Relaxed point defects in Sr5Te2Bi2 (R3)

Each is one defect in a periodic cell, named by the atoms that it adds and removes. Nearby atoms may have rearranged, and its site needn't be the most stable one. Unless it was free, the lattice is the bulk crystal's, which may come from another functional.

One Te vacancy (Bi18Sr45Te17), relaxed in r2SCAN+rVV10:
80
Lattice="-7.0376 -12.1894 0 0 24.3788 0 7.0376 12.1894 -17.419" pbc="T T T"
Bi 2.686 15.684 -16.658
Bi 6.177 31.044 -16.669
Bi 5.19 26.376 -16.632
Sr 3.56 8.922 -16.355
Sr 5.966 16.802 -16.346
Sr 4.556 22.995 -16.331
Bi 0.979 10.674 -15.252
Bi 1.714 5.989 -15.233
Bi 4.314 19.902 -15.246
Sr 3.795 12.941 -15.074
Sr 0.939 21.191 -15.091
Sr 2.278 26.633 -15.005
Sr -0.003 16.262 -14.748
Te -0.889 2.553 -13.677
Te 5.253 10.128 -13.681
Sr -0.876 12.809 -13.485
Sr 3.457 17.199 -13.481
Sr 4.489 30.97 -13.482
Sr -0.013 8.129 -13.276
Te 1.899 14.275 -12.434
Te 0.775 18.882 -12.449
Te 4.375 27.799 -12.444
Sr 3.502 21.239 -12.068
Sr 1.035 4.674 -12.011
Sr 2.472 10.744 -12.001
Sr 0.028 24.374 -11.738
Bi -1.837 6.107 -10.875
Bi 2.685 7.562 -10.856
Bi -0.868 10.757 -10.874
Sr -1.082 20.896 -10.556
Sr -2.465 2.688 -10.546
Sr 3.573 25.208 -10.535
Bi -2.69 -0.432 -9.451
Bi 1.733 22.281 -9.467
Bi 0.972 2.564 -9.44
Sr 0.969 13.078 -9.269
Sr -3.243 17.02 -9.263
Sr 2.288 18.699 -9.289
Sr -0.006 8.138 -8.958
Te -1.777 14.198 -7.862
Te 2.684 15.754 -7.873
Te -0.89 18.835 -7.874
Sr -3.574 -3.126 -7.681
Sr -0.921 4.674 -7.678
Sr -2.542 10.664 -7.681
Sr 0.001 0.006 -7.474
Te 1.881 6.143 -6.628
Te -2.665 7.501 -6.637
Te 0.782 10.756 -6.644
Sr -3.502 0.835 -6.195
Sr 1.033 20.933 -6.193
Sr 2.471 27 -6.19
Sr 0.006 16.259 -5.918
Bi -0.85 2.616 -5.05
Bi -4.351 11.62 -5.05
Bi -1.838 -2.043 -5.05
Sr -3.469 4.873 -4.742
Sr -1.083 12.763 -4.74
Sr -2.485 18.933 -4.738
Bi -5.313 1.945 -3.636
Bi -2.701 15.813 -3.626
Bi 0.973 18.809 -3.638
Sr -4.763 -1.645 -3.458
Sr -3.239 8.885 -3.458
Sr 0.967 4.933 -3.447
Sr -0.001 0.001 -3.139
Te -4.359 -4.588 -2.051
Te -1.781 6.056 -2.055
Te -0.898 10.7 -2.056
Sr -2.542 2.528 -1.869
Sr -3.574 13.113 -1.864
Sr -0.928 20.913 -1.873
Sr -0.005 16.257 -1.666
Te -6.257 -9.591 -0.812
Te -2.668 -0.639 -0.828
Te -5.163 10.203 -0.82
Sr -6.005 0.613 -0.388
Sr -4.569 6.678 -0.389
Sr -3.527 17.049 -0.35
Sr -0.004 8.122 -0.105
